Relaxed structures from a DFT study of one H2O molecule in hydrogenated amorphous silicon carbonitride (SiCN:H) with 39% H (modelled as Si36N22C28H54)

They can include metastable forms, forms that only their symmetry keeps from distorting, and reference structures, such as a clean host or a free molecule. Many lattices were held, and may come from another functional. Learned potentials proposed many of the starting structures, and made any amorphous part.

A cell of the film with one added H2O (28 C, 56 H, 22 N, 1 O and 36 Si atoms), relaxed in r2SCAN+rVV10:
143
Lattice="11.2505 -0.0813 -0.3651 -0.0861 11.3931 0.3412 -0.3669 0.3356 11.7494" pbc="T T T"
H 10.887 0.913 -0.256
Si 6.986 0.388 -0.068
H 9.185 2.792 0.036
C 9.486 3.85 0.054
Si 10.944 8.014 0.121
H 3.496 0.748 0.225
H 5.921 1.349 0.338
H 0.154 5.868 0.287
Si 3.991 6.306 0.34
Si 2.515 8.664 0.35
Si 5.413 8.983 0.369
H 9.282 9.597 0.434
N 9.457 8.628 0.686
Si 8.139 7.503 0.926
N 0.976 9.265 0.865
N 2.601 7.09 1.035
H 9.591 4.156 1.095
N -0.026 6.458 1.1
N 3.901 9.411 1.165
H 6.018 5.164 1.269
C 6.596 8.334 1.644
C 5.161 5.686 1.71
H 8.811 11.154 1.671
C 7.737 11.296 1.843
H 9.64 6.195 2.039
Si 1.337 6.673 2.141
H 7.739 0.762 2.182
H 4.585 4.936 2.271
N 8.712 6.556 2.277
Si 0.915 9.526 2.57
Si 5.73 7.083 2.847
H 9.309 9.339 2.789
Si 7.089 9.788 2.763
H -0.075 10.599 2.785
Si 3.933 9.3 2.94
H 10.998 4.568 3.004
N 0.53 7.937 3.113
H 2.018 1.098 3.259
N 2.129 5.662 3.262
H 4.165 2.968 3.374
N 2.393 9.91 3.39
H 5.268 11.344 3.393
H 9.681 1.028 3.546
H 9.379 4.182 3.57
N 4.206 7.655 3.591
C 8.625 9.208 3.647
C 5.423 10.269 3.571
H 1.771 4.795 3.658
C 10.44 4.174 3.855
Si 8.578 7.342 3.85
H 10.729 3.13 3.994
N 6.898 6.967 4.154
C 1.863 0.894 4.324
H 5.298 2.031 4.377
C 4.439 2.715 4.407
Si 3.059 6.598 4.43
C 9.352 0.625 4.51
H 8.295 0.89 4.647
H 0.86 1.261 4.569
H 6.068 4.887 4.584
H 5.454 10.132 4.662
Si 0.313 7.972 4.829
Si 9.522 10.164 4.945
Si 1.796 10.487 4.931
H 6.514 6.935 5.093
C 10.016 6.962 5.113
H 9.914 1.135 5.303
Si 2.99 1.97 5.29
Si 4.976 4.256 5.338
C 0.085 9.806 5.319
Si 10.516 5.181 5.426
N 1.905 7.479 5.394
N 1.911 3.279 5.533
N 3.65 5.403 5.562
H 0.991 2.933 5.795
H 8.275 4.524 6.12
Si 2.316 4.63 6.484
C 9.273 4.463 6.579
H 7.907 9.263 6.562
C 8.989 9.479 6.61
C 2.431 9.994 6.611
N 0.752 5.269 6.711
H 5.025 10.713 6.723
H 6.409 2.946 6.775
H 9.492 3.4 6.766
Si 9.889 7.83 6.842
N 3.544 1.36 6.855
C 5.586 3.646 7.006
Si 2.116 8.095 6.99
H 6.774 6.032 7.076
Si 0.624 9.998 7.143
Si 3.725 11.006 7.402
H 0.676 5.965 7.459
H 8.915 0.567 7.567
H 4.257 7.465 7.64
Si 4.216 2.686 7.846
C 0.426 8.231 7.803
H 6.375 8.374 7.96
C 3.023 4.146 8.138
Si 6.35 4.994 8.073
Si 9.305 10.559 8.102
Si 9.246 5.277 8.249
N 9.023 7.021 8.152
C 3.315 7.432 8.207
H 6.394 11.167 8.445
H 2.139 3.799 8.7
C -0.071 10.681 8.737
N 6.025 8.582 8.896
H 6.036 1.764 9.024
H 10.536 4.986 8.952
N 3.805 10.459 9.048
H 7.991 3.424 9.105
C 7.818 4.511 9.124
Si 3.593 5.697 9.072
N 5.329 5.816 9.207
H 0.236 11.636 9.173
C 4.98 1.859 9.307
Si 0.448 8.971 9.519
C 8.419 9.778 9.539
Si 6.613 10.134 9.487
Si 3.506 8.758 9.556
Si 8.857 7.936 9.668
Si 5.925 7.251 10.023
H 4.955 2.558 10.154
N 10.529 8.141 10.182
Si 4.237 11.621 10.278
H 2.465 1.703 10.447
N 1.97 8.95 10.371
H 8.926 10.282 10.367
H 7.56 1.452 10.786
C 2.978 5.41 10.829
Si 7.739 5.08 10.901
H 1.88 5.401 10.873
C 7.635 6.994 10.894
O 10.367 0.411 11.039
C 2.851 0.805 10.953
H 3.308 4.379 11.031
C 4.513 7.948 10.998
C 5.717 10.723 11.072
H 10.09 4.261 11.304
H 1.943 11.484 11.342
H 6.499 4.567 11.543
H -0.245 11.286 12.019

A cell of the film with one added H2O (28 C, 56 H, 22 N, 1 O and 36 Si atoms), relaxed in r2SCAN+rVV10:
143
Lattice="11.2505 -0.0813 -0.3651 -0.0861 11.3931 0.3412 -0.3669 0.3356 11.7494" pbc="T T T"
Si 7.032 0.382 -0.092
H 9.187 2.8 0.068
C 9.468 3.862 0.074
Si 10.953 8.02 0.116
H 3.541 0.794 0.242
H 6.023 1.4 0.311
H 0.15 5.864 0.296
Si 3.995 6.3 0.346
Si 2.511 8.657 0.345
Si 5.413 8.979 0.37
H 9.237 9.566 0.404
N 9.459 8.621 0.695
Si 8.146 7.485 0.924
N 0.98 9.25 0.86
N 2.607 7.083 1.036
H 9.562 4.182 1.112
N -0.023 6.464 1.103
N 3.898 9.408 1.155
H 6.018 5.155 1.293
C 5.16 5.683 1.727
C 6.603 8.334 1.654
H 8.865 11.128 1.668
C 7.791 11.289 1.819
H 9.693 6.225 2.002
Si 1.341 6.683 2.141
H 7.801 0.761 2.151
H 4.578 4.941 2.292
N 8.754 6.542 2.266
Si 0.908 9.54 2.55
Si 7.096 9.807 2.744
Si 5.725 7.094 2.838
H 9.289 9.333 2.798
H -0.091 10.601 2.779
Si 3.923 9.326 2.922
H 11.011 4.553 3.011
N 0.54 7.948 3.117
H 5.24 11.381 3.12
H 1.917 1.141 3.3
N 2.134 5.675 3.266
H 4.131 2.931 3.392
N 2.385 9.937 3.382
C 5.41 10.352 3.478
H 9.67 1.019 3.552
H 9.383 4.197 3.565
N 4.207 7.683 3.587
H 1.781 4.805 3.663
C 8.604 9.202 3.657
Si 8.603 7.338 3.829
C 10.442 4.172 3.86
H 10.71 3.123 4.003
N 6.907 6.964 4.164
C 1.805 0.901 4.362
H 5.251 1.986 4.406
C 4.4 2.681 4.427
Si 3.064 6.608 4.43
C 9.332 0.614 4.511
H 6.052 4.762 4.547
H 8.271 0.867 4.635
H 5.457 10.421 4.574
H 0.803 1.234 4.656
H 6.753 6.162 4.773
Si 0.322 7.974 4.83
Si 1.784 10.492 4.929
Si 9.513 10.154 4.957
C 10.018 6.961 5.11
H 9.878 1.131 5.31
Si 2.938 1.975 5.317
C 0.081 9.801 5.323
Si 4.946 4.218 5.351
Si 10.52 5.183 5.428
N 1.916 7.488 5.399
H 6.203 7.951 5.412
N 1.886 3.308 5.529
N 3.657 5.402 5.554
H 0.959 2.979 5.787
H 5.032 8.894 5.849
H 8.293 4.456 6.145
O 5.834 8.468 6.178
Si 2.311 4.649 6.487
C 9.297 4.445 6.593
H 7.912 9.259 6.588
C 8.993 9.475 6.621
C 2.436 9.997 6.61
N 0.752 5.293 6.718
H 4.999 10.834 6.732
H 6.381 2.915 6.786
H 9.558 3.393 6.788
Si 9.886 7.829 6.845
N 3.471 1.386 6.894
C 5.57 3.631 7.013
Si 2.122 8.097 7.001
H 6.812 5.984 7.052
Si 0.623 9.992 7.145
Si 3.694 11.041 7.424
H 0.673 5.997 7.457
H 8.929 0.569 7.569
H 4.258 7.456 7.631
C 0.428 8.229 7.804
Si 4.188 2.696 7.867
H 6.1 8.462 7.906
C 3.014 4.166 8.142
Si 6.358 4.987 8.065
Si 9.314 10.557 8.099
N 9.029 7.013 8.153
C 3.325 7.437 8.214
Si 9.251 5.27 8.259
H 6.402 11.173 8.452
H 2.124 3.831 8.703
C -0.062 10.681 8.744
N 6.032 8.599 8.926
H 6.022 1.778 9.028
H 10.538 4.981 8.968
H 7.999 3.414 9.119
C 7.819 4.5 9.128
Si 3.602 5.709 9.075
N 3.797 10.471 9.06
N 5.34 5.824 9.19
H 0.27 11.635 9.167
C 4.968 1.867 9.32
Si 0.456 8.965 9.523
Si 6.617 10.137 9.492
Si 3.525 8.757 9.562
C 8.431 9.791 9.552
Si 8.854 7.933 9.663
Si 5.929 7.259 10.015
H 4.946 2.565 10.168
N 10.528 8.139 10.179
Si 4.234 11.625 10.296
N 1.979 8.938 10.368
H 8.957 10.274 10.382
H 2.468 1.704 10.47
H 7.632 1.387 10.737
C 2.998 5.401 10.834
Si 7.732 5.08 10.902
H 1.9 5.378 10.88
C 7.635 6.996 10.892
C 2.864 0.818 10.988
H 3.34 4.373 11.027
C 4.519 7.936 11.013
C 5.721 10.728 11.082
H 10.078 4.272 11.336
H 1.953 11.507 11.436
H 6.482 4.58 11.536

A cell of the film with one added H2O (28 C, 56 H, 22 N, 1 O and 36 Si atoms), relaxed in r2SCAN+rVV10:
143
Lattice="11.2505 -0.0813 -0.3651 -0.0861 11.3931 0.3412 -0.3669 0.3356 11.7494" pbc="T T T"
Si 7.02 0.379 -0.085
H 9.221 2.794 0.038
C 9.496 3.857 0.047
Si 10.952 8.011 0.128
H 3.528 0.818 0.211
H 5.999 1.392 0.298
H 0.141 5.855 0.312
Si 3.993 6.306 0.336
Si 2.509 8.663 0.351
Si 5.411 8.984 0.37
H 9.247 9.572 0.436
N 9.456 8.615 0.694
Si 8.137 7.489 0.929
N 0.976 9.249 0.865
N 2.606 7.085 1.031
H 9.605 4.17 1.086
N -0.028 6.456 1.118
N 3.899 9.413 1.163
H 6.022 5.167 1.277
C 6.598 8.334 1.642
C 5.161 5.69 1.711
H 8.834 11.142 1.695
C 7.756 11.289 1.838
H 9.642 6.193 2.042
Si 1.344 6.679 2.145
H 7.753 0.759 2.17
H 4.582 4.941 2.27
N 8.71 6.546 2.283
Si 0.914 9.539 2.556
Si 5.728 7.09 2.846
H 9.315 9.332 2.797
Si 7.094 9.785 2.76
H -0.084 10.601 2.787
Si 3.93 9.318 2.937
H 11.046 4.492 3.016
N 0.545 7.947 3.12
H 1.898 1.135 3.29
N 2.14 5.673 3.267
H 4.228 2.919 3.369
N 2.39 9.932 3.391
H 5.28 11.358 3.378
H 9.387 4.206 3.532
H 9.676 1.027 3.569
N 4.207 7.674 3.588
C 5.428 10.282 3.561
H 1.815 4.787 3.651
C 8.625 9.203 3.65
C 10.436 4.15 3.854
Si 8.577 7.338 3.852
H 10.655 3.094 4.031
N 6.894 6.968 4.155
C 1.83 0.903 4.358
H 5.343 2.013 4.421
C 4.477 2.689 4.414
Si 3.071 6.611 4.426
C 9.342 0.619 4.529
H 6.097 4.87 4.579
H 8.282 0.874 4.657
H 0.844 1.247 4.693
H 5.458 10.152 4.653
Si 0.318 7.971 4.83
Si 1.786 10.494 4.935
Si 9.518 10.16 4.952
H 6.506 6.948 5.093
C 10.022 6.957 5.11
H 9.896 1.126 5.331
Si 2.994 1.983 5.272
Si 4.997 4.252 5.331
C 0.082 9.801 5.33
N 1.955 3.334 5.447
Si 10.501 5.172 5.412
N 1.905 7.463 5.407
H 1.012 3.005 5.636
N 3.687 5.424 5.555
H 8.242 4.628 6.085
Si 2.339 4.653 6.451
C 9.228 4.484 6.551
H 7.904 9.244 6.561
C 8.985 9.463 6.613
C 2.425 9.997 6.616
H 9.373 3.404 6.705
N 0.738 5.217 6.723
H 5.008 10.784 6.722
H 6.411 2.94 6.784
Si 9.892 7.82 6.843
N 3.479 1.386 6.875
C 5.587 3.642 7.005
Si 2.117 8.097 6.995
H 6.766 6.033 7.075
Si 0.617 9.99 7.154
Si 3.703 11.024 7.41
H 0.663 5.919 7.466
H 8.911 0.551 7.569
H 4.265 7.481 7.638
H 1.101 1.949 7.684
H 0.311 3.273 7.671
O 0.2 2.307 7.751
Si 4.21 2.7 7.848
C 0.427 8.216 7.807
H 6.397 8.375 7.961
C 3.026 4.168 8.12
Si 6.349 4.993 8.073
Si 9.302 10.547 8.098
Si 9.233 5.269 8.234
N 9.022 7.014 8.154
C 3.323 7.442 8.206
H 6.407 11.166 8.449
H 2.152 3.835 8.703
C -0.08 10.652 8.76
H 10.533 4.961 8.912
N 6.04 8.583 8.895
H 6.03 1.773 9.023
H 7.99 3.418 9.098
C 7.814 4.504 9.122
Si 3.598 5.711 9.065
N 3.802 10.467 9.051
N 5.332 5.819 9.206
H 0.206 11.61 9.199
C 4.974 1.866 9.307
Si 0.444 8.953 9.527
Si 6.617 10.134 9.493
Si 3.503 8.762 9.559
C 8.426 9.774 9.552
Si 8.86 7.921 9.676
Si 5.929 7.252 10.023
H 4.949 2.564 10.154
N 10.529 8.117 10.19
Si 4.233 11.626 10.285
H 2.448 1.693 10.43
N 1.97 8.941 10.371
H 8.95 10.262 10.381
H 7.63 1.383 10.754
C 2.981 5.414 10.818
Si 7.741 5.072 10.901
H 1.883 5.407 10.867
C 7.633 6.986 10.896
C 2.856 0.82 10.963
H 3.309 4.382 11.017
C 4.517 7.952 10.995
C 5.716 10.726 11.073
H 10.097 4.273 11.293
H 1.951 11.503 11.421
H 6.5 4.559 11.542

A cell of the film with one added H2O (28 C, 56 H, 22 N, 1 O and 36 Si atoms), relaxed in r2SCAN+rVV10:
143
Lattice="11.2505 -0.0813 -0.3651 -0.0861 11.3931 0.3412 -0.3669 0.3356 11.7494" pbc="T T T"
Si 7.011 0.378 -0.076
H 9.223 2.798 0.035
C 9.514 3.857 0.016
Si 10.941 8.018 0.122
H 3.531 0.791 0.22
H 5.981 1.382 0.302
H 0.117 5.852 0.311
Si 3.975 6.31 0.338
Si 2.497 8.668 0.352
Si 5.403 8.98 0.369
H 9.232 9.575 0.485
N 9.443 8.607 0.697
Si 8.121 7.484 0.922
N 0.963 9.255 0.864
H 9.67 4.167 1.048
N 2.589 7.091 1.034
N -0.044 6.463 1.112
H 5.988 5.161 1.244
N 3.893 9.407 1.165
C 6.587 8.328 1.644
C 5.144 5.691 1.703
H 8.822 11.152 1.709
C 7.742 11.29 1.848
H 9.647 6.221 2.019
Si 1.327 6.683 2.143
H 7.733 0.771 2.167
H 4.563 4.938 2.256
N 8.696 6.516 2.278
H 7.869 4.662 2.535
Si 0.901 9.538 2.557
O 7.566 3.735 2.659
Si 5.713 7.085 2.844
H 9.306 9.328 2.793
Si 7.084 9.783 2.763
H -0.089 10.607 2.787
Si 3.921 9.302 2.939
H 10.856 4.76 2.964
H 6.718 3.826 3.115
N 0.518 7.948 3.116
H 2.024 1.099 3.264
N 2.12 5.667 3.261
H 4.142 2.972 3.377
N 2.381 9.912 3.388
H 5.267 11.342 3.387
H 9.67 1.046 3.546
N 4.195 7.655 3.594
C 8.619 9.197 3.649
C 5.416 10.266 3.568
H 9.505 3.874 3.662
H 1.726 4.817 3.66
C 10.541 4.186 3.839
Si 8.574 7.334 3.856
N 6.892 6.949 4.143
H -0.098 3.365 4.234
C 1.87 0.895 4.328
H 5.297 2.04 4.366
C 4.437 2.723 4.405
Si 3.044 6.598 4.433
C 9.341 0.629 4.504
H 8.285 0.899 4.637
H 0.868 1.267 4.573
H 6.04 4.915 4.607
H 5.448 10.133 4.659
Si 0.305 7.979 4.829
Si 9.514 10.17 4.943
Si 1.79 10.488 4.932
H 6.51 6.912 5.084
C 10.012 6.959 5.115
H 9.901 1.138 5.299
Si 2.999 1.962 5.301
C 0.077 9.812 5.325
Si 4.956 4.261 5.352
Si 10.532 5.175 5.419
N 1.894 7.482 5.396
N 1.92 3.259 5.58
N 3.633 5.404 5.571
H 1.013 2.9 5.873
H 8.282 4.526 6.087
Si 2.313 4.628 6.506
C 9.273 4.461 6.56
H 7.898 9.264 6.561
C 8.98 9.479 6.609
C 2.425 9.993 6.615
H 9.483 3.396 6.748
N 0.754 5.273 6.729
H 5.025 10.685 6.726
H 6.407 2.952 6.764
Si 9.882 7.829 6.841
N 3.563 1.348 6.859
C 5.581 3.646 7.007
Si 2.107 8.093 6.993
H 6.763 6.034 7.069
Si 0.619 9.999 7.146
Si 3.728 10.994 7.406
H 0.673 5.962 7.482
H 8.907 0.567 7.571
H 4.25 7.465 7.642
C 0.416 8.234 7.806
Si 4.221 2.679 7.853
H 6.387 8.368 7.96
Si 6.346 4.996 8.07
N 9.014 7.019 8.149
Si 9.298 10.557 8.098
C 3.027 4.14 8.153
Si 9.241 5.273 8.233
C 3.308 7.429 8.21
H 6.396 11.162 8.448
H 2.145 3.793 8.717
C -0.08 10.682 8.743
H 10.533 4.984 8.931
N 6.037 8.577 8.896
H 6.041 1.755 9.027
H 7.984 3.421 9.09
C 7.815 4.509 9.111
Si 3.591 5.694 9.078
N 3.806 10.453 9.054
N 5.327 5.815 9.206
H 0.243 11.638 9.17
C 4.986 1.854 9.311
Si 0.439 8.969 9.524
C 8.421 9.781 9.548
Si 6.608 10.131 9.492
Si 3.495 8.754 9.56
Si 8.851 7.927 9.669
Si 5.921 7.248 10.023
H 4.963 2.553 10.158
N 10.52 8.134 10.184
Si 4.235 11.617 10.284
H 2.47 1.701 10.444
N 1.962 8.948 10.371
H 8.935 10.259 10.388
H 7.623 1.382 10.764
C 2.97 5.411 10.831
Si 7.74 5.067 10.895
H 1.872 5.403 10.87
C 7.628 6.986 10.893
C 2.86 0.814 10.965
H 3.297 4.38 11.039
C 4.507 7.947 10.995
C 5.716 10.719 11.076
H 10.093 4.26 11.22
H 1.946 11.506 11.407
H 6.498 4.56 11.53

A cell of the film with one added H2O (28 C, 56 H, 22 N, 1 O and 36 Si atoms), relaxed in r2SCAN+rVV10:
143
Lattice="11.2505 -0.0813 -0.3651 -0.0861 11.3931 0.3412 -0.3669 0.3356 11.7494" pbc="T T T"
Si 6.948 0.366 -0.071
H 9.196 2.802 0.036
C 9.461 3.868 0.039
Si 10.873 8.032 0.126
H 3.455 0.812 0.224
H 5.931 1.384 0.305
H 0.086 5.894 0.287
Si 3.916 6.292 0.34
Si 2.438 8.652 0.356
Si 5.341 8.968 0.382
H 9.155 9.584 0.451
N 11.137 6.393 0.737
N 9.376 8.627 0.697
Si 8.068 7.487 0.94
N 0.908 9.252 0.872
N 2.52 7.067 1.022
H 9.588 4.197 1.072
N 3.829 9.388 1.175
H 5.938 5.152 1.284
H 0.419 3.231 1.384
C 5.08 5.677 1.723
C 6.525 8.318 1.656
H 8.757 11.142 1.723
O 1.295 3.114 1.782
C 7.677 11.281 1.856
H 9.585 6.2 2.05
Si 1.249 6.693 2.144
H 7.661 0.749 2.189
H 4.513 4.916 2.279
N 8.65 6.545 2.29
Si 0.847 9.538 2.564
H 1.113 2.748 2.661
H 9.242 9.325 2.802
Si 7.019 9.772 2.775
H -0.138 10.612 2.793
Si 5.655 7.072 2.865
Si 3.863 9.285 2.95
H 11.076 4.46 3.11
N 0.456 7.951 3.125
H 2.085 1.011 3.241
H 2.159 4.738 3.154
N 1.944 5.712 3.343
H 4.118 2.934 3.38
N 2.325 9.893 3.401
H 5.197 11.335 3.385
H 9.605 1.015 3.55
H 9.352 4.242 3.503
N 4.139 7.647 3.614
C 5.353 10.262 3.574
C 8.556 9.197 3.659
C 10.378 4.143 3.884
Si 8.512 7.331 3.863
H 10.541 3.082 4.095
N 6.831 6.955 4.165
C 1.842 0.875 4.3
H 5.249 2.02 4.4
C 4.387 2.701 4.42
C 9.282 0.617 4.518
H 0.831 1.266 4.463
Si 2.968 6.596 4.45
H 6.008 4.879 4.595
H 8.228 0.89 4.663
H 5.382 10.136 4.666
Si 0.244 7.97 4.838
Si 1.733 10.471 4.943
Si 9.452 10.156 4.954
H 6.45 6.917 5.105
C 9.95 6.956 5.124
H 9.856 1.125 5.303
Si 2.94 1.949 5.302
Si 4.915 4.249 5.345
C 0.016 9.808 5.335
Si 10.451 5.171 5.434
N 1.834 7.491 5.413
N 1.845 3.237 5.547
N 3.579 5.383 5.55
H 0.923 2.892 5.801
H 8.205 4.534 6.127
Si 2.244 4.608 6.47
C 9.2 4.466 6.59
H 7.836 9.255 6.569
C 8.917 9.472 6.62
C 2.361 9.992 6.63
N 0.687 5.254 6.714
H 4.961 10.678 6.736
H 6.35 2.942 6.781
H 9.413 3.401 6.773
N 3.498 1.342 6.865
Si 9.822 7.824 6.851
C 5.524 3.638 7.014
Si 2.045 8.093 7.008
H 6.71 6.026 7.086
Si 0.555 9.998 7.155
Si 3.666 10.99 7.417
H 0.616 5.926 7.481
H 8.84 0.564 7.571
H 4.189 7.463 7.647
C 0.354 8.232 7.816
Si 4.156 2.676 7.854
H 6.324 8.365 7.967
C 2.958 4.137 8.13
Si 6.285 4.987 8.082
Si 9.233 10.555 8.103
N 8.95 7.02 8.162
C 3.248 7.425 8.217
Si 9.176 5.277 8.257
H 6.325 11.163 8.457
H 2.075 3.79 8.694
C -0.145 10.685 8.749
H 0.264 0.249 8.83
N 5.975 8.572 8.903
H 10.469 4.989 8.957
H 5.969 1.763 9.05
H 7.928 3.419 9.112
C 7.752 4.505 9.136
Si 3.525 5.684 9.073
N 3.746 10.448 9.064
N 5.263 5.807 9.214
C 4.91 1.854 9.324
Si 0.377 8.972 9.53
Si 6.538 10.129 9.499
Si 3.434 8.748 9.569
C 8.352 9.785 9.553
Si 8.787 7.932 9.678
Si 5.857 7.242 10.03
H 4.872 2.554 10.169
N 10.454 8.147 10.188
Si 4.163 11.614 10.297
H 2.384 1.681 10.444
N 1.9 8.945 10.376
H 8.868 10.269 10.389
H 7.568 1.368 10.774
C 2.914 5.393 10.828
Si 7.68 5.076 10.911
H 1.817 5.379 10.883
C 7.567 6.987 10.904
C 2.788 0.808 10.977
H 3.242 4.363 11.037
C 4.446 7.938 11.004
C 5.648 10.713 11.087
H 10.037 4.312 11.241
H 1.882 11.493 11.437
H 6.457 4.552 11.576

A cell of the film with one added H2O (28 C, 56 H, 22 N, 1 O and 36 Si atoms), relaxed in r2SCAN+rVV10:
143
Lattice="11.2505 -0.0813 -0.3651 -0.0861 11.3931 0.3412 -0.3669 0.3356 11.7494" pbc="T T T"
Si 7.063 0.346 -0.09
H 9.319 2.769 -0.031
C 9.59 3.834 -0.023
Si 10.977 7.994 0.114
H 3.576 0.768 0.214
H 6.053 1.379 0.283
H 0.163 5.834 0.298
Si 4.008 6.288 0.331
Si 2.533 8.646 0.344
Si 5.439 8.955 0.364
H 9.267 9.55 0.478
N 9.478 8.581 0.687
Si 8.158 7.458 0.918
N 0.998 9.233 0.855
H 9.742 4.125 1.016
N 2.623 7.069 1.025
N -0.007 6.439 1.102
H 6.062 5.219 1.188
N 3.929 9.383 1.157
C 6.624 8.304 1.637
C 5.196 5.676 1.681
H 8.862 11.123 1.709
H 7.13 3.336 1.79
C 7.782 11.264 1.842
H 9.671 6.178 2.017
Si 1.361 6.659 2.136
H 7.774 0.737 2.172
H 4.682 4.871 2.224
N 8.726 6.49 2.273
Si 0.938 9.515 2.549
O 7.539 3.542 2.642
H 7.791 4.484 2.567
Si 5.75 7.061 2.842
H 9.346 9.307 2.785
Si 7.12 9.756 2.757
H -0.053 10.583 2.779
H 10.863 4.746 2.946
Si 3.957 9.275 2.932
N 0.554 7.924 3.107
H 2.046 1.076 3.258
N 2.154 5.641 3.251
H 4.169 2.967 3.367
N 2.417 9.888 3.38
H 5.302 11.316 3.386
H 9.723 1.024 3.542
H 9.552 3.805 3.648
H 1.766 4.786 3.644
N 4.228 7.627 3.584
C 8.658 9.175 3.639
C 5.453 10.239 3.561
C 10.574 4.16 3.821
Si 8.61 7.311 3.848
N 6.926 6.943 4.142
H -0.03 3.363 4.208
C 1.9 0.869 4.324
H 5.342 2.043 4.331
C 4.465 2.701 4.391
Si 3.08 6.569 4.426
C 9.383 0.607 4.496
H 8.329 0.886 4.622
H 0.9 1.238 4.578
H 6.074 4.894 4.581
H 5.486 10.102 4.652
Si 0.342 7.953 4.82
Si 9.551 10.147 4.935
Si 1.826 10.463 4.924
H 6.549 6.865 5.081
C 10.048 6.934 5.105
H 9.942 1.111 5.296
Si 3.038 1.937 5.288
Si 5 4.238 5.325
C 0.114 9.786 5.318
Si 10.564 5.149 5.404
N 1.93 7.457 5.387
N 1.953 3.228 5.575
N 3.666 5.377 5.561
H 1.051 2.865 5.879
H 8.31 4.507 6.067
C 9.3 4.437 6.542
Si 2.35 4.601 6.493
H 7.934 9.239 6.551
C 9.016 9.454 6.6
C 2.462 9.967 6.608
H 9.505 3.372 6.729
N 0.787 5.244 6.713
H 5.062 10.656 6.719
N 3.601 1.322 6.849
H 6.444 2.931 6.75
Si 9.919 7.805 6.83
C 5.617 3.623 6.991
Si 2.145 8.068 6.984
H 6.794 6.018 7.067
Si 0.656 9.973 7.138
Si 3.766 10.969 7.396
H 0.707 5.94 7.46
H 8.942 0.541 7.566
H 4.288 7.439 7.636
Si 4.259 2.656 7.838
C 0.454 8.208 7.798
H 6.427 8.34 7.953
C 3.062 4.115 8.143
Si 6.376 4.971 8.058
N 9.051 6.994 8.139
Si 9.334 10.531 8.089
Si 9.275 5.248 8.213
C 3.345 7.404 8.203
H 6.433 11.135 8.439
H 2.18 3.766 8.708
C -0.044 10.656 8.735
H 10.567 4.953 8.908
N 6.076 8.548 8.889
H 6.08 1.733 9.016
N 3.845 10.429 9.046
H 8.021 3.395 9.072
C 7.851 4.483 9.097
Si 3.624 5.667 9.071
N 5.361 5.784 9.205
H 0.279 11.612 9.161
C 5.025 1.831 9.299
Si 0.476 8.944 9.515
C 8.457 9.755 9.54
Si 6.645 10.104 9.483
Si 3.531 8.73 9.553
Si 8.889 7.901 9.659
Si 5.955 7.22 10.016
H 4.999 2.532 10.144
N 10.557 8.109 10.175
Si 4.273 11.595 10.274
H 2.511 1.682 10.441
N 1.998 8.925 10.363
H 8.973 10.233 10.38
H 7.683 1.342 10.752
C 3.004 5.386 10.825
Si 7.805 5.046 10.874
H 1.906 5.376 10.866
C 7.665 6.957 10.886
C 2.902 0.794 10.959
H 3.333 4.356 11.033
C 4.544 7.924 10.988
C 5.753 10.696 11.069
H 10.167 4.261 11.181
H 1.987 11.486 11.403
H 6.58 4.511 11.54
